Relaxed surfaces of ZrCoH3 (Cmcm)

Miller indices refer to the conventional cell with roughly a = 3.5 Å, b = 10.4 Å, c = 4.3 Å. A slab's termination, or an adsorbate's site, needn't be the most stable one. Unless it was free, the lattice is the bulk crystal's, which may come from another functional.

A (010) slab (8 Co, 24 H and 8 Zr atoms), relaxed in r2SCAN:
40
Lattice="5.5637 0 0 -1.2016 5.4647 0 0 0 24.2256" pbc="T T F"
H 3.881 1.365 7.428
H 2.269 2.659 7.416
H 0.498 4.097 7.428
H -1.113 5.392 7.416
Zr 1.979 0.648 8.225
Zr 4.16 3.38 8.225
Co 4.768 0.645 8.612
H 0.284 2.02 8.618
Co 1.385 3.377 8.612
H 2.465 4.752 8.618
H 1.967 0.659 10.298
Co 3.041 2.036 10.275
H 4.148 3.391 10.298
Co -0.342 4.769 10.275
Zr 0.271 2.031 10.871
Zr 2.452 4.763 10.871
H 0.002 0.009 11.476
H 3.901 1.335 11.468
H 2.183 2.741 11.476
H 0.519 4.068 11.468
H 1.111 1.338 12.749
H 3.292 4.07 12.749
H 2.775 0.011 12.758
H 4.956 2.743 12.758
Zr 3.023 2.048 13.355
Zr -0.36 4.78 13.355
H 4.709 0.688 13.928
H 1.326 3.42 13.928
Co 0.253 2.043 13.95
Co 2.434 4.775 13.95
Co 1.908 0.701 15.613
H 3.009 2.059 15.607
Co 4.089 3.434 15.613
H -0.373 4.791 15.607
Zr 4.697 0.698 16.001
Zr 1.314 3.431 16.001
H 1.024 1.42 16.81
H -0.587 2.714 16.797
H 3.206 4.152 16.81
H 1.594 5.446 16.797
